Relaxed point defects in HfSn4O10 (Cmmm)

Each is one defect in a periodic cell, named by the atoms that it adds and removes. Nearby atoms may have rearranged, and its site needn't be the most stable one. Unless it was free, the lattice is the bulk crystal's, which may come from another functional.

One interstitial O atom (Hf8O81Sn32, charge -1, atomic moments summing to 0.9 μB), loosely relaxed in r2SCAN:
121
Lattice="-6.7578 0 6.4065 6.7578 0 6.4065 -3.3789 16.8975 0" pbc="T T T"
O -1.306 0.021 1.568
O -2.075 3.418 1.605
Sn -0.013 3.404 1.604
O -1.324 6.777 1.603
O -2.087 10.121 1.602
Sn -3.397 13.503 1.601
O -1.333 13.489 1.6
O -2.091 16.691 1.694
O -3.386 1.345 3.224
O -0.011 2.076 3.203
Sn -3.387 3.402 3.198
O -0.004 4.719 3.202
O -3.395 5.461 3.194
Sn -0.01 6.778 3.204
O -3.394 8.069 3.211
O -0.016 8.836 3.204
Sn -3.402 10.128 3.205
O -0.022 11.457 3.206
O -3.396 12.174 3.202
Sn -0.019 13.542 3.2
O -3.41 14.778 3.209
O -0.006 15.599 3.195
Hf -3.406 16.861 3.207
O -4.702 16.724 4.748
O 1.287 0.013 4.828
Hf 3.371 0.002 4.8
O -4.697 3.43 4.8
Sn -0.005 3.404 4.803
O 2.056 3.413 4.804
O -2.073 3.455 4.789
Sn -3.391 6.741 4.811
O -5.457 6.772 4.806
O -1.323 6.772 4.804
O 1.301 6.778 4.807
Sn 3.367 6.771 4.805
Sn -6.779 10.15 4.804
O -4.713 10.126 4.808
O -2.086 10.122 4.808
Sn -0.021 10.15 4.805
O 2.045 10.124 4.806
O -5.465 13.479 4.81
Sn -3.401 13.493 4.807
O -1.332 13.507 4.804
O 1.293 13.502 4.806
Hf -3.403 0.063 4.858
Hf -6.638 0.016 6.407
Hf -0.101 0.001 6.406
O -4.412 1.213 6.41
O -2.447 1.29 6.405
O 3.364 1.337 6.407
O -6.847 2.097 6.408
O 0.044 2.091 6.407
Sn -3.381 3.306 6.407
Sn 3.372 3.383 6.407
O -6.77 4.718 6.407
O -0.002 4.717 6.407
O -3.391 5.426 6.407
O 3.367 5.458 6.407
Sn -6.768 6.776 6.407
Sn -0.013 6.775 6.407
O -3.393 8.059 6.407
O 3.364 8.075 6.407
O -6.773 8.835 6.407
O -0.018 8.836 6.407
Sn -3.401 10.123 6.407
Sn 3.356 10.135 6.407
O -6.784 11.449 6.407
O -0.02 11.454 6.407
O -3.391 12.177 6.407
O 3.357 12.185 6.407
Sn -6.778 13.521 6.407
Sn -0.021 13.525 6.407
O -3.389 14.804 6.407
O 3.36 14.814 6.407
O -6.767 15.572 6.407
O -0.016 15.582 6.407
O 1.286 0.013 7.986
Hf 3.371 0.003 8.014
Hf -3.403 0.063 7.955
O -4.697 3.431 8.015
Sn -0.005 3.404 8.012
O 2.056 3.413 8.01
O -2.073 3.453 8.025
Sn -3.391 6.741 8.003
O -5.457 6.772 8.009
O -1.324 6.772 8.01
O 1.301 6.778 8.008
Sn 3.367 6.771 8.009
Sn -6.779 10.15 8.01
O -4.713 10.126 8.007
O -2.086 10.122 8.007
Sn -0.021 10.15 8.01
O 2.045 10.124 8.008
O -5.466 13.479 8.005
Sn -3.401 13.493 8.007
O -1.332 13.507 8.01
O 1.293 13.502 8.008
O -4.701 16.725 8.066
O -3.387 1.344 9.59
O -0.011 2.076 9.611
Sn -3.387 3.402 9.617
O -0.004 4.718 9.613
O -3.394 5.461 9.62
Sn -0.01 6.778 9.611
O -3.394 8.069 9.603
O -0.016 8.836 9.611
Sn -3.402 10.128 9.609
O -0.022 11.457 9.609
O -3.396 12.175 9.613
Sn -0.018 13.542 9.614
O -3.41 14.778 9.605
O -0.006 15.599 9.619
Hf -3.406 16.861 9.609
O -2.09 16.693 11.12
O -1.307 0.021 11.247
O -2.075 3.417 11.21
Sn -0.013 3.404 11.211
O -1.324 6.777 11.212
O -2.087 10.121 11.213
Sn -3.397 13.503 11.213
O -1.333 13.489 11.214

One interstitial Hf atom (Hf9O80Sn32, charge +4), loosely relaxed in r2SCAN:
121
Lattice="-6.7578 0 6.4065 6.7578 0 6.4065 -3.3789 16.8975 0" pbc="T T T"
O 1.503 0.028 1.599
Sn -1.266 1.99 1.599
O -2.193 3.705 1.599
O -1.453 6.738 1.599
O -2.121 10.146 1.6
Sn -3.319 13.448 1.6
O -1.253 13.56 1.599
O -4.503 16.876 1.599
O -3.005 1.399 3.028
O -0.033 2.01 3.187
Sn -3.517 3.474 3.228
O 0.038 4.799 3.21
O -3.595 5.493 3.228
O -3.429 8.069 3.224
O -0.123 8.89 3.194
Sn -3.431 10.137 3.205
O -0.006 11.481 3.214
O -3.374 12.186 3.209
Sn 0.056 13.529 3.21
O -3.254 14.795 3.197
Sn -0.277 6.907 3.274
O 0.089 15.616 3.254
Hf -3.031 16.77 3.276
O 2.075 3.258 4.725
Sn 0.004 3.395 4.744
O -2.059 3.511 4.729
Hf -3.134 0.015 4.785
Hf 3.624 0.014 4.82
O -5.612 6.848 4.842
Sn -3.576 6.78 4.829
O 1.145 6.848 4.764
Sn 3.181 6.78 4.777
O -4.749 10.134 4.806
O -2.122 10.147 4.813
O 2.009 10.133 4.8
Sn -6.815 10.175 4.787
Sn -0.057 10.175 4.819
O -5.385 13.517 4.798
Sn -3.323 13.476 4.816
O -1.26 13.524 4.81
O 1.372 13.517 4.808
O -4.485 16.85 4.75
O 1.53 0.11 4.882
O -4.683 3.259 4.88
O -1.509 6.676 4.881
Sn -7.035 6.907 6.332
Hf -9.788 16.77 6.328
Hf 0.109 0.02 6.404
O -3.125 1.298 6.395
O -6.791 2.009 6.418
O -0.032 2.104 6.374
Sn -3.214 3.313 6.382
Sn 3.24 3.473 6.377
O 0.052 4.703 6.362
O -6.72 4.799 6.395
O 3.161 5.493 6.378
Sn -0.084 6.763 6.405
O -3.475 8.08 6.391
O 3.329 8.069 6.382
O -0.1 8.811 6.392
O -6.88 8.89 6.411
Sn 3.327 10.137 6.402
Sn -3.438 10.174 6.405
O -0.027 11.44 6.436
O -6.763 11.481 6.392
O -3.354 12.217 6.436
O 3.383 12.186 6.397
Sn -6.702 13.529 6.394
Sn 0.058 13.478 6.399
O 3.505 14.795 6.408
O -3.29 14.856 6.386
O -6.668 15.616 6.351
O 0.115 15.574 6.359
O 3.751 1.4 6.577
O -3.757 5.38 6.558
O 1.444 0.073 8.007
O -4.516 3.107 8.006
O 2.019 3.3 8.006
Sn 0.013 3.421 8.006
O -1.993 3.523 8.006
Hf -5.586 4.729 8.007
O -1.393 6.664 8.006
O -5.592 6.788 8.006
O 1.201 6.799 8.006
Sn 3.234 6.816 8.006
Sn -3.385 6.913 8.006
O -4.753 10.117 8.007
O -2.132 10.067 8.007
Sn -0.056 10.097 8.006
O 2.015 10.095 8.007
Sn -6.82 10.221 8.006
O -5.398 13.601 8.006
Sn -3.327 13.553 8.007
O -1.247 13.633 8.006
O 1.372 13.57 8.006
Hf 0.021 16.666 8.006
Hf -6.573 16.851 8.006
O -4.54 16.876 8.006
O -3.756 5.38 9.453
Hf 0.108 0.02 9.609
O -3.124 1.298 9.617
O -0.032 2.104 9.637
Sn -3.213 3.313 9.631
Sn -0.085 6.762 9.607
O -3.474 8.079 9.622
O -0.101 8.811 9.621
Sn -3.438 10.174 9.609
O -0.027 11.44 9.577
O -3.354 12.217 9.577
Sn 0.058 13.478 9.612
O -3.291 14.856 9.626
O 0.052 4.703 9.65
O 0.115 15.574 9.654
O 1.53 0.111 11.13
O -1.509 6.676 11.132
O -2.122 10.147 11.2
Sn -3.324 13.477 11.196
O -1.26 13.524 11.202
Sn 0.004 3.395 11.267
O -2.059 3.512 11.283
O -4.486 16.85 11.262

One interstitial Sn atom (Hf8O80Sn33, charge +4), loosely relaxed in r2SCAN:
121
Lattice="-6.7578 0 6.4065 6.7578 0 6.4065 -3.3789 16.8975 0" pbc="T T T"
O -1.464 0.097 1.581
O -2.143 3.303 1.629
O -1.235 6.805 1.632
O -2.012 10.099 1.605
Sn -3.447 13.497 1.6
O -1.378 13.584 1.631
Sn -0.147 3.264 1.656
O -2.279 16.842 1.672
O -0.066 4.727 3.134
Sn 0.14 6.769 3.174
O -3.386 8.078 3.171
O 0.153 8.804 3.171
Sn -3.342 10.151 3.19
O 0.001 11.441 3.218
O -3.396 12.195 3.187
Sn -0.046 13.49 3.22
O -3.557 14.842 3.233
O -0.007 15.573 3.249
Hf -3.636 16.887 3.235
O -3.513 1.317 3.284
O -0.02 2.066 3.27
Sn -3.396 3.378 3.295
O -3.26 5.446 3.27
O -2.208 16.865 4.737
Hf 3.248 0.038 4.804
O -2 3.293 4.841
O -4.814 3.476 4.82
Sn 0.086 3.537 4.752
O 2.084 3.459 4.758
O 1.411 6.649 4.784
Sn 3.453 6.732 4.799
O -1.155 6.829 4.781
Sn -3.168 6.904 4.777
O -2.018 10.079 4.785
Sn 0.052 10.133 4.808
O 2.113 10.136 4.817
Sn -6.705 10.169 4.792
O -4.64 10.155 4.805
O -5.512 13.502 4.81
Sn -3.451 13.459 4.789
O -1.387 13.54 4.797
O 1.25 13.519 4.826
Hf -7.041 16.726 4.765
O -1.5 0.258 5.008
O -5.302 6.504 4.974
O -3.795 1.187 6.407
O 3.162 1.352 6.406
Sn -2.057 2.024 6.403
O -6.827 2.059 6.407
O -0.015 2.128 6.406
Sn 3.335 3.39 6.406
O -6.769 4.681 6.407
Sn -4.724 4.686 6.408
O 0.051 4.739 6.407
O 3.527 5.422 6.407
O -3.011 5.57 6.407
Sn 0.119 6.799 6.407
Sn -6.834 6.908 6.407
O 3.451 8.029 6.407
O -3.313 8.124 6.406
O 0.11 8.824 6.406
O -6.64 8.875 6.407
Sn 3.433 10.124 6.407
Sn -3.323 10.169 6.407
O -6.777 11.446 6.406
O -0.032 11.444 6.406
O -3.383 12.197 6.407
O 3.402 12.195 6.407
Sn -6.839 13.474 6.407
Sn -0.081 13.517 6.407
O -3.482 14.786 6.407
O 3.279 14.826 6.408
O -6.887 15.524 6.409
O -0.16 15.627 6.408
Hf -3.292 16.732 6.406
Hf 3.233 16.856 6.407
O -1.498 0.257 7.806
O -5.301 6.504 7.839
Hf 3.248 0.041 8.01
O -2 3.289 7.97
O -4.814 3.475 7.994
O 1.412 6.649 8.029
Sn 3.453 6.733 8.015
O -1.155 6.831 8.033
Sn -3.167 6.905 8.036
O -2.018 10.079 8.028
Sn 0.052 10.133 8.005
O 2.113 10.136 7.997
Sn -6.705 10.17 8.022
O -4.64 10.155 8.009
O -5.512 13.5 8.004
Sn -3.451 13.458 8.025
O -1.387 13.539 8.016
O 1.25 13.517 7.988
Hf -7.04 16.731 8.05
Sn 0.085 3.535 8.06
O 2.083 3.457 8.056
O -2.209 16.867 8.077
O -3.512 1.319 9.532
O -0.02 2.065 9.544
Sn -3.396 3.379 9.518
O -3.26 5.446 9.543
Sn 0.141 6.768 9.639
O -3.388 8.078 9.643
O 0.153 8.804 9.642
Sn -3.342 10.151 9.624
O 0.001 11.44 9.596
O -3.394 12.195 9.628
Sn -0.046 13.489 9.593
O -3.557 14.841 9.58
O -0.007 15.573 9.562
Hf -3.637 16.886 9.58
O -0.067 4.726 9.678
O -2.279 16.841 11.142
O -1.465 0.097 11.234
O -2.142 3.305 11.184
Sn -0.146 3.265 11.158
O -1.235 6.805 11.181
O -2.012 10.098 11.209
Sn -3.447 13.498 11.214
O -1.377 13.588 11.183

One interstitial Sn atom (Hf8O80Sn33, charge +2), loosely relaxed in r2SCAN:
121
Lattice="-6.7578 0 6.4065 6.7578 0 6.4065 -3.3789 16.8975 0" pbc="T T T"
O 1.312 0.025 1.595
Sn 0.065 3.346 1.594
O -2.007 3.416 1.595
O -1.231 6.524 1.592
Sn -1.69 8.448 1.584
O -2.146 10.373 1.592
O -1.37 13.484 1.594
Sn -3.441 13.553 1.594
O -4.689 16.873 1.595
O -3.209 8.054 3
O -0.17 8.842 3
Hf 0.001 0.001 3.198
O -3.372 1.274 3.164
O 0.02 2.064 3.197
Sn -3.307 3.28 3.217
O 0.122 4.652 3.212
Sn 0.228 6.648 3.248
Sn -3.605 10.252 3.248
O -3.498 12.247 3.213
Sn -0.069 13.618 3.216
O -3.396 14.836 3.198
O -0.005 15.624 3.164
O -3.326 5.354 3.316
O -0.05 11.544 3.313
O -1.223 6.798 4.72
O -5.333 6.874 4.711
O 1.956 10.025 4.71
O -2.154 10.101 4.72
Hf -3.378 0 4.798
O -1.311 0.014 4.803
Hf 3.38 0.003 4.798
O -4.637 3.341 4.794
Sn 0.068 3.346 4.814
O 2.122 3.344 4.801
O -1.994 3.352 4.809
Sn -3.27 6.783 4.792
Sn 3.487 6.786 4.805
Sn -6.865 10.114 4.804
Sn -0.108 10.116 4.79
O -1.382 13.546 4.808
O -5.498 13.555 4.801
Sn -3.444 13.554 4.815
O 1.26 13.557 4.794
O -2.066 16.886 4.803
O 1.424 6.876 4.872
O -4.801 10.022 4.872
O 3.427 5.361 6.285
Sn -6.526 6.645 6.338
Sn 3.149 10.253 6.338
O -6.803 11.537 6.286
Hf 0.001 0.002 6.408
O -3.363 1.339 6.377
O 3.386 1.277 6.432
O -6.74 2.064 6.396
O 0.083 2.081 6.433
Sn 3.451 3.284 6.379
Sn -3.327 3.389 6.396
O -6.633 4.65 6.38
O 0.052 4.722 6.376
O -3.344 5.458 6.378
Sn -0.021 6.77 6.381
O -3.31 8.073 6.391
O -0.067 8.826 6.39
Sn -3.356 10.129 6.381
O -0.033 11.44 6.377
O -3.429 12.177 6.376
O 3.256 12.248 6.381
Sn -0.049 13.509 6.396
Sn -6.828 13.614 6.379
O -3.458 14.819 6.434
O 3.363 14.836 6.396
O -6.764 15.622 6.431
O -0.014 15.559 6.376
O 3.55 8.073 6.575
O -6.929 8.828 6.577
O -1.313 0.049 8.001
Hf -3.38 0.089 8.001
O -4.636 3.391 8
O -2.012 3.414 8.001
Sn 0.054 3.423 8
O 2.149 3.561 8.001
Sn 3.151 6.285 8.007
Sn -3.303 6.749 7.999
O -1.288 6.743 7.995
O -5.351 6.792 7.998
O 1.257 6.799 7.998
O -4.634 10.099 7.997
Sn -0.073 10.149 7.999
O 1.975 10.107 7.997
O -2.088 10.156 7.994
Sn -6.53 10.608 8.005
O -5.525 13.343 8.001
Sn -3.431 13.477 8.001
O -1.365 13.485 8
O 1.259 13.509 8
O -2.064 16.849 8.001
Hf 0.003 16.809 8.001
Hf 0.001 0.001 9.594
O -3.362 1.341 9.624
O 0.081 2.08 9.566
Sn -3.327 3.391 9.606
O 0.054 4.722 9.622
O -3.345 5.46 9.622
Sn -0.027 6.769 9.61
O -3.303 8.074 9.608
O -0.074 8.825 9.608
Sn -3.349 10.13 9.609
O -0.031 11.439 9.621
O -3.431 12.177 9.621
Sn -0.049 13.508 9.605
O -3.456 14.82 9.568
O -0.015 15.558 9.625
O -1.31 0.015 11.199
Sn 0.067 3.346 11.184
O -1.994 3.358 11.193
O -1.382 13.54 11.193
Sn -3.443 13.553 11.184
O -2.066 16.885 11.199
O -1.224 6.785 11.275
O -2.153 10.116 11.274
Hf 0.001 0.001 12.804

One interstitial Sn atom (Hf8O80Sn33, charge +3, atomic moments summing to 0.9 μB), loosely relaxed in r2SCAN:
121
Lattice="-6.7578 0 6.4065 6.7578 0 6.4065 -3.3789 16.8975 0" pbc="T T T"
O -1.466 0.082 1.58
O -2.145 3.279 1.631
O -1.235 6.815 1.636
O -2.013 10.115 1.606
Sn -3.447 13.499 1.599
O -1.378 13.595 1.631
Sn -0.146 3.262 1.654
O -2.278 16.829 1.671
O -0.069 4.72 3.133
Sn 0.149 6.77 3.172
O -3.389 8.088 3.173
O 0.154 8.817 3.174
Sn -3.344 10.152 3.19
O -0.002 11.454 3.217
O -3.394 12.202 3.187
Sn -0.045 13.493 3.221
O -3.557 14.841 3.233
Hf -3.639 16.888 3.235
O -3.513 1.301 3.283
O -0.018 2.051 3.268
Sn -3.401 3.378 3.293
O -3.259 5.443 3.266
O -0.007 15.569 3.251
O -2.209 16.853 4.737
Hf 3.247 0.04 4.804
O -1.999 3.28 4.835
O 2.082 3.438 4.761
O -4.814 3.459 4.82
Sn 0.085 3.534 4.751
O 1.415 6.649 4.789
Sn 3.456 6.735 4.799
O -1.15 6.841 4.776
Sn -3.165 6.9 4.776
O -2.019 10.098 4.786
Sn 0.05 10.138 4.808
Sn -6.707 10.172 4.791
O -4.643 10.177 4.806
O 2.11 10.156 4.817
O -5.511 13.507 4.81
Sn -3.451 13.462 4.789
O -1.388 13.549 4.797
O 1.251 13.523 4.826
Hf -7.041 16.723 4.763
O -1.5 0.244 5.005
O -5.297 6.5 4.974
O -3.793 1.172 6.406
O 3.159 1.338 6.406
O -6.83 2.042 6.407
Sn -2.066 2.034 6.405
O -0.019 2.11 6.406
Sn 3.337 3.39 6.407
O -6.774 4.671 6.407
Sn -4.716 4.684 6.408
O 0.049 4.731 6.407
O 3.531 5.419 6.407
O -2.993 5.568 6.407
Sn 0.119 6.8 6.407
Sn -6.833 6.907 6.407
O 3.451 8.04 6.407
O -3.312 8.131 6.407
O 0.109 8.834 6.406
O -6.641 8.883 6.407
Sn 3.431 10.125 6.407
Sn -3.324 10.171 6.407
O -6.781 11.456 6.406
O -0.035 11.456 6.407
O -3.38 12.205 6.407
O 3.406 12.201 6.407
Sn -6.839 13.476 6.407
Sn -0.081 13.52 6.407
O -3.484 14.789 6.407
O 3.278 14.825 6.407
O -6.882 15.52 6.408
O -0.157 15.622 6.407
Hf -3.296 16.737 6.408
Hf 3.234 16.856 6.407
O -1.5 0.243 7.81
O -5.297 6.5 7.839
Hf 3.247 0.041 8.01
O -1.999 3.278 7.977
O -4.815 3.459 7.994
O 1.415 6.65 8.025
Sn 3.456 6.735 8.015
O -1.15 6.841 8.037
Sn -3.164 6.901 8.037
O -2.02 10.098 8.028
Sn 0.05 10.138 8.005
Sn -6.707 10.173 8.022
O -4.643 10.177 8.008
O 2.11 10.156 7.996
O -5.511 13.506 8.004
Sn -3.45 13.461 8.025
O -1.388 13.548 8.016
O 1.251 13.522 7.988
O 2.081 3.437 8.052
Sn 0.084 3.532 8.063
Hf -7.04 16.726 8.051
O -2.208 16.854 8.078
O -3.512 1.301 9.532
O -0.019 2.051 9.546
Sn -3.4 3.378 9.52
O -3.259 5.443 9.547
Sn 0.149 6.77 9.641
O -3.39 8.088 9.641
O 0.154 8.817 9.639
Sn -3.344 10.151 9.623
O -0.003 11.453 9.597
O -3.393 12.202 9.628
Sn -0.045 13.493 9.593
O -3.557 14.841 9.581
O -0.007 15.568 9.562
Hf -3.64 16.888 9.579
O -0.069 4.72 9.68
O -2.278 16.828 11.143
O -1.466 0.081 11.234
O -2.144 3.28 11.183
Sn -0.145 3.263 11.16
O -1.235 6.815 11.178
O -2.013 10.115 11.208
Sn -3.447 13.5 11.214
O -1.377 13.597 11.183

O in place of one Hf atom (Hf7O81Sn32, charge -2), loosely relaxed in r2SCAN:
120
Lattice="-6.7578 0 6.4065 6.7578 0 6.4065 -3.3789 16.8975 0" pbc="T T T"
O -1.195 0.036 1.592
O -2.021 3.434 1.6
Sn 0.045 3.394 1.61
O -1.291 6.797 1.598
O -2.076 10.117 1.587
O -1.359 13.421 1.572
Sn -3.412 13.502 1.593
O -1.981 16.615 1.746
O -3.311 1.343 3.179
O 0.043 2.085 3.213
Sn -3.341 3.376 3.21
O 0.031 4.727 3.201
O -3.347 5.467 3.187
Sn 0.02 6.765 3.203
O -3.365 8.077 3.208
O -0.012 8.823 3.202
Sn -3.39 10.127 3.192
O -0.007 11.415 3.189
O -3.365 12.167 3.181
Sn -0.061 13.459 3.158
O -3.442 14.788 3.22
O -0.327 15.572 3.191
Hf -3.408 16.895 3.302
O 1.267 13.572 4.747
O -1.289 0.015 4.833
O 1.312 0.018 4.836
Hf 3.367 0.13 4.779
Sn 0.037 3.416 4.815
O -4.67 3.516 4.78
O -2.016 3.492 4.792
O 2.086 3.517 4.834
Sn -3.361 6.741 4.801
O -5.426 6.791 4.8
O -1.293 6.785 4.805
O 1.331 6.802 4.805
Sn 3.398 6.765 4.808
O -4.702 10.122 4.792
O -2.075 10.134 4.798
Sn -0.012 10.133 4.801
O 2.051 10.113 4.791
Sn -6.769 10.16 4.786
O -5.453 13.33 4.762
Sn -3.417 13.474 4.801
O -1.344 13.467 4.786
Hf -3.383 0.036 4.935
O -6.769 15.402 6.069
O -3.416 1.431 6.261
O 3.417 1.355 6.433
O -6.69 2.074 6.415
O 0.027 2.109 6.415
Sn -3.352 3.373 6.415
Sn 3.41 3.402 6.411
O -6.711 4.728 6.427
O 0.03 4.738 6.42
O -3.362 5.464 6.411
O 3.394 5.482 6.421
Sn -6.734 6.769 6.404
Sn 0.02 6.774 6.408
O -3.367 8.072 6.394
O 3.391 8.084 6.402
O -6.763 8.827 6.382
O -0.006 8.837 6.402
Sn -3.396 10.126 6.395
Sn 3.364 10.136 6.393
O -6.765 11.424 6.412
O 0.002 11.46 6.382
O -3.402 12.171 6.413
O 3.31 12.179 6.386
Sn -6.784 13.491 6.371
Sn -0.029 13.553 6.388
O -3.388 14.796 6.388
O 3.383 14.79 6.387
O 0.012 15.588 6.417
Hf -10.065 16.873 6.361
Hf -0.056 0.008 6.494
O 1.366 0.019 8.029
Sn 0.021 3.411 8.019
O 2.092 3.431 8.014
O -4.667 3.468 8.028
O -2.029 3.485 8.012
O -5.426 6.809 8.008
Sn -3.36 6.765 8.003
O -1.296 6.801 8.005
O 1.331 6.81 8.008
Sn 3.397 6.775 8.01
Sn -6.769 10.109 7.994
O -4.707 10.094 7.996
O -2.078 10.129 7.993
O 2.056 10.115 7.997
Sn -0.01 10.153 7.993
O -5.483 13.499 8.007
Sn -3.413 13.514 7.998
O -1.341 13.478 7.992
O 1.292 13.468 7.984
O -4.61 16.866 8.031
Hf 0.039 16.895 8.039
O -7.324 16.21 8.304
Hf -0.056 0.02 9.572
O 0.012 2.113 9.631
Sn -3.336 3.416 9.617
O 0.024 4.742 9.607
O -3.359 5.485 9.611
Sn 0.017 6.781 9.608
O -3.362 8.079 9.608
O -0.007 8.839 9.601
Sn -3.393 10.13 9.596
O -0.013 11.442 9.578
O -3.457 12.173 9.583
Sn -0.024 13.535 9.602
O -3.371 14.805 9.603
O 0.056 15.563 9.566
O -3.305 1.481 9.868
O 1.309 0.01 11.183
Sn 0.043 3.424 11.221
O -1.295 6.786 11.213
O -2.079 10.141 11.198
O -1.362 13.343 11.161
Sn -3.405 13.493 11.184
O -2.009 3.536 11.253
O -4.668 16.833 11.264

O in place of one Hf atom (Hf7O81Sn32, charge -1, atomic moments summing to 0.9 μB), loosely relaxed in r2SCAN:
120
Lattice="-6.7578 0 6.4065 6.7578 0 6.4065 -3.3789 16.8975 0" pbc="T T T"
O -1.196 0.017 1.602
O -2.025 3.407 1.606
Sn 0.041 3.388 1.611
O -1.288 6.787 1.6
O -2.072 10.131 1.587
O -1.351 13.438 1.576
Sn -3.413 13.492 1.591
O -1.938 16.652 1.727
O -0.307 15.623 3.073
O -3.319 1.326 3.203
O 0.044 2.065 3.213
Sn -3.344 3.374 3.214
O 0.028 4.714 3.203
O -3.347 5.461 3.192
Sn 0.023 6.757 3.205
O -3.363 8.077 3.207
O -0.006 8.816 3.204
Sn -3.388 10.129 3.192
O -0.006 11.405 3.189
O -3.372 12.179 3.191
Sn -0.045 13.431 3.151
O -3.425 14.801 3.201
Hf -3.452 16.889 3.326
O 1.272 13.603 4.733
Hf 3.338 0.14 4.793
Sn 0.037 3.413 4.817
O -4.671 3.487 4.789
O -2.018 3.467 4.796
O 2.085 3.501 4.836
Sn -3.358 6.745 4.803
O -5.424 6.785 4.801
O -1.29 6.781 4.807
O 1.333 6.794 4.808
Sn 3.4 6.763 4.808
Sn -6.765 10.138 4.783
O -4.699 10.129 4.792
O -2.071 10.139 4.795
Sn -0.007 10.122 4.804
O 2.056 10.121 4.791
O -5.454 13.421 4.779
Sn -3.404 13.491 4.797
O -1.325 13.532 4.762
O -4.696 16.88 4.847
O -2.08 16.882 4.826
Hf -3.414 0.045 4.943
O -6.811 15.426 6.225
O -3.414 1.423 6.261
O 3.418 1.345 6.432
O -6.706 2.06 6.415
O 0.028 2.096 6.411
Sn -3.35 3.381 6.417
Sn 3.409 3.404 6.413
O -6.716 4.715 6.427
O 0.028 4.729 6.421
O -3.361 5.461 6.411
O 3.401 5.477 6.422
Sn -6.732 6.76 6.404
Sn 0.022 6.771 6.411
O -3.364 8.075 6.397
O 3.393 8.083 6.404
O -6.76 8.818 6.382
O -0.002 8.839 6.409
Sn -3.39 10.128 6.394
Sn 3.367 10.135 6.392
O -6.76 11.41 6.407
O 0.001 11.472 6.373
O -3.392 12.181 6.399
O 3.321 12.189 6.379
Sn -6.779 13.452 6.378
Sn -0.019 13.557 6.382
O -3.379 14.8 6.391
O 3.384 14.803 6.397
O 0.023 15.594 6.424
Hf -0.058 0.007 6.496
O 1.365 0.015 8.023
O -4.669 3.447 8.024
Sn 0.021 3.405 8.017
O 2.094 3.41 8.017
O -2.032 3.462 8.014
O -5.424 6.797 8.009
Sn -3.358 6.765 8.004
O -1.294 6.792 8.007
O 1.334 6.8 8.009
Sn 3.4 6.771 8.012
Sn -6.765 10.09 7.995
O -4.702 10.109 7.996
O -2.073 10.146 7.994
O 2.06 10.136 7.996
Sn -0.006 10.164 7.993
O -5.476 13.493 8.004
Sn -3.4 13.509 7.996
O -1.331 13.488 7.987
O 1.296 13.481 7.984
O -4.621 16.858 8.026
Hf 0.031 16.887 8.051
O -7.315 16.345 8.255
Hf -0.049 0.017 9.55
O 0.016 2.101 9.63
Sn -3.341 3.411 9.62
O 0.028 4.732 9.607
O -3.36 5.478 9.611
Sn 0.02 6.776 9.607
O -3.36 8.08 9.608
O -0.003 8.838 9.592
Sn -3.388 10.131 9.596
O -0.004 11.451 9.591
O -3.437 12.181 9.588
Sn -0.019 13.53 9.595
O -3.362 14.807 9.598
O 0.043 15.566 9.6
O -3.343 1.466 9.855
Sn 0.04 3.421 11.22
O -2.013 3.506 11.249
O -1.292 6.78 11.213
O -2.074 10.146 11.199
O -1.345 13.403 11.176
Sn -3.397 13.501 11.183
O -4.699 16.827 11.224
O -2.086 16.887 11.2
Hf -3.401 16.88 12.724
